Relaxed structures: P-6m2 MoP(10-11) on Fm-3m Co(111)

3 cells of MoP(10-11) on 8 of Co(111), with [1-10-1] along [2-31]; the film is strained by +2.2% and +1.3% in the plane and −0.7% along its normal. The learned potential PET-MAD placed the film on the substrate, for up to three pairs of terminations. DFT then relaxed up to 6 Å on each side of the interface, with the rest of the substrate held and the rest of the film rigid, and the same atoms of each slab alone.

The interface (48 Co, 18 Mo and 18 P atoms), relaxed in r2SCAN+rVV10:
84
Lattice="-1.2382 6.4341 0 -6.1912 -2.1447 0 0 0 35.84" pbc="T T F"
Co -4.953 -1.43 6.521
Co -6.191 0.715 6.521
Co -3.715 0.715 6.521
Co -1.238 0.715 6.521
Co -4.953 2.86 6.521
Co -2.477 2.86 6.521
Co -3.715 5.004 6.521
Co -1.238 5.004 6.521
Co -6.191 -0.715 8.543
Co -3.715 -0.715 8.543
Co -4.953 1.43 8.543
Co -2.477 1.43 8.543
Co -6.191 3.575 8.543
Co -3.715 3.575 8.543
Co -1.238 3.575 8.543
Co -2.477 5.719 8.543
Co -4.953 0 10.565
Co -2.477 0 10.565
Co 0 0 10.565
Co -6.191 2.145 10.565
Co -3.715 2.145 10.565
Co -1.238 2.145 10.565
Co -4.953 4.289 10.565
Co -2.477 4.289 10.565
Co -4.953 -1.423 12.582
Co -6.181 0.716 12.577
Co -3.715 0.715 12.594
Co -1.239 0.724 12.582
Co -4.949 2.85 12.578
Co -2.482 2.857 12.581
Co -3.723 5.001 12.582
Co -1.247 5.01 12.567
Co -6.204 -0.709 14.621
Co -3.727 -0.709 14.641
Co -2.487 1.437 14.637
Co -6.187 3.574 14.555
Co -3.728 3.584 14.62
Co -1.236 3.572 14.552
Co -2.51 5.739 14.592
Co -4.946 1.427 14.661
Co -7.414 4.242 16.505
Co -2.427 4.3 16.503
Co -6.216 2.157 16.572
Co -1.24 2.162 16.607
Co -4.968 4.282 16.614
Co -4.955 -0.024 16.674
Co -2.46 -0.009 16.703
Co -3.69 2.159 16.667
Mo -0.63 0.84 18.737
Mo -3.501 4.447 18.737
P -1.096 4.944 18.659
P -4.382 -0.78 18.795
Mo -5.161 1.577 18.764
P -2.731 2.076 18.791
Mo -3.013 0.334 20.677
Mo -1.362 3.191 20.684
Mo -5.9 3.91 20.683
P -0.611 0.853 21.102
P -5.164 1.576 21.118
P -3.499 4.428 21.103
Mo -5.449 -0.168 22.802
Mo -3.796 2.695 22.802
Mo -2.144 5.552 22.798
P -3.037 0.348 23.124
P -1.387 3.207 23.125
P -5.926 3.923 23.124
Mo -1.701 1.483 24.862
Mo -6.241 2.198 24.862
Mo -4.59 5.057 24.862
P -5.481 -0.147 25.224
P -3.83 2.713 25.224
P -2.179 5.572 25.224
Mo -5.78 -1.88 26.934
Mo -4.129 0.979 26.934
Mo -2.478 3.839 26.934
P -1.694 1.483 27.3
P -6.235 2.198 27.3
P -4.584 5.057 27.3
Mo -1.972 -0.26 28.91
Mo -6.512 0.455 28.91
Mo -4.861 3.314 28.91
P -5.779 -1.876 29.408
P -4.128 0.983 29.408
P -2.477 3.843 29.408

The strained slab of P-6m2 MoP(10-11) alone (18 Mo and 18 P atoms), relaxed in r2SCAN+rVV10:
36
Lattice="-1.2382 6.4341 0 -6.1912 -2.1447 0 0 0 24" pbc="T T F"
P -4.546 -0.686 6.72
Mo -0.737 0.928 6.68
Mo -5.277 1.643 6.68
P -2.895 2.174 6.719
Mo -3.626 4.503 6.68
P -1.244 5.034 6.719
Mo -3.122 0.399 8.605
Mo -1.471 3.258 8.605
Mo -6.011 3.973 8.605
P -0.716 0.916 8.975
P -5.256 1.631 8.975
P -3.605 4.49 8.975
Mo -5.548 -0.107 10.684
Mo -3.897 2.752 10.684
Mo -2.246 5.612 10.684
P -3.136 0.407 11.022
P -1.485 3.267 11.022
P -6.025 3.981 11.022
Mo -1.794 1.538 12.753
Mo -6.335 2.253 12.753
Mo -4.684 5.113 12.753
P -5.574 -0.091 13.115
P -3.924 2.769 13.115
P -2.272 5.628 13.115
Mo -5.873 -1.825 14.825
Mo -4.222 1.035 14.825
Mo -2.571 3.895 14.825
P -1.788 1.539 15.191
P -6.328 2.253 15.191
P -4.677 5.113 15.191
Mo -2.065 -0.205 16.801
Mo -6.605 0.51 16.801
Mo -4.954 3.37 16.801
P -5.872 -1.821 17.299
P -4.221 1.039 17.299
P -2.57 3.899 17.299
